Relaxed structures: Zn0.25Cd0.75Se/MgS0.5Se0.5 on InP(001)

Each layer is strained to the substrate's lattice, and an alloy is one quasirandom cell.

A superlattice of the two layers (Cd17Mg24S14Se34Zn7), relaxed in r2SCAN:
96
Lattice="8.3226 0 0 0 8.3226 0 0 0 35.3907" pbc="T T T"
Zn 0.041 0.013 0.719
Cd 4.09 4.116 0.717
Cd 0.065 4.172 0.682
Cd 4.117 0.038 0.769
Se 6.361 8.316 2.145
Se 6.248 4.169 2.207
Se 1.962 0.002 2.328
Se 2.068 4.16 2.422
Zn 2.05 2.058 3.75
Cd 6.261 2.063 3.764
Zn 2.055 6.264 3.759
Cd 6.249 6.262 3.797
Se 0.112 2.081 5.248
Se 4.043 2.07 5.202
Se 4.028 6.246 5.246
Se 0.121 6.239 5.276
Cd 0.062 0.015 6.877
Cd 4.097 0.017 6.865
Cd 0.054 4.144 6.888
Cd 4.088 4.135 6.872
Se 6.238 4.163 8.434
Se 6.241 8.32 8.407
Se 2.081 0.104 8.569
Se 2.066 4.038 8.597
Cd 2.065 6.245 10.048
Zn 2.059 2.053 10.064
Cd 6.274 2.064 10.061
Cd 6.286 6.258 10.058
Se 4.045 2.08 11.501
Se 0.127 1.972 11.607
Se 4.164 6.232 11.616
Se 0.028 6.348 11.721
Zn 0.084 0.027 13.16
Cd 4.08 0.028 13.172
Cd 0.074 4.128 13.163
Cd 4.068 4.122 13.179
Se 6.355 0.033 14.517
Se 6.236 4.147 14.657
Se 1.973 0.007 14.793
Se 2.068 4.157 14.91
Cd 6.243 2.039 16.217
Zn 2.054 2.055 16.236
Zn 2.053 6.269 16.232
Cd 6.256 6.299 16.167
Se 4.052 2.047 17.695
Se 0.09 2.061 17.718
Se 0.084 6.265 17.715
Se 4.067 6.28 17.671
Mg 4.179 4.169 19.142
Mg 0.031 0.009 19.234
Mg 8.298 4.156 19.165
Mg 4.122 8.318 19.236
S 6.243 0.01 20.53
S 6.238 4.153 20.523
S 2.071 0.009 20.619
Se 2.079 4.154 20.626
Mg 6.24 2.079 21.909
Mg 6.292 6.244 21.866
Mg 2.079 2.011 22.043
Mg 2.026 6.313 22.004
S 4.2 2.056 23.318
S 8.28 2.057 23.313
S 8.279 6.266 23.327
Se 4.202 6.268 23.353
Mg 8.31 4.156 24.632
Mg 8.244 0.007 24.709
Mg 4.172 4.085 24.709
Mg 4.237 0.079 24.786
Se 2.058 0.026 26.16
S 6.265 0.025 26.176
Se 2.057 4.137 26.155
Se 6.266 4.137 26.173
Mg 6.308 2.015 27.63
Mg 2.087 6.24 27.63
Mg 6.24 6.307 27.558
Mg 2.021 2.083 27.702
Se 4.192 2.073 29.099
S 8.298 2.064 29.074
Se 4.191 6.252 29.106
Se 8.297 6.26 29.082
Mg 8.313 0.073 30.52
Mg 8.239 4.091 30.469
Mg 4.183 0.006 30.619
Mg 4.249 4.158 30.6
S 2.052 0.03 31.873
S 6.285 0.028 31.929
Se 2.03 4.136 31.921
S 6.301 4.137 31.987
Mg 2.058 1.995 33.342
Mg 1.978 6.33 33.253
Mg 6.362 6.272 33.267
Mg 6.284 2.052 33.353
S 4.155 2.06 34.603
Se 4.154 6.256 34.572
S 0.028 1.956 34.74
S 0.027 6.383 34.731
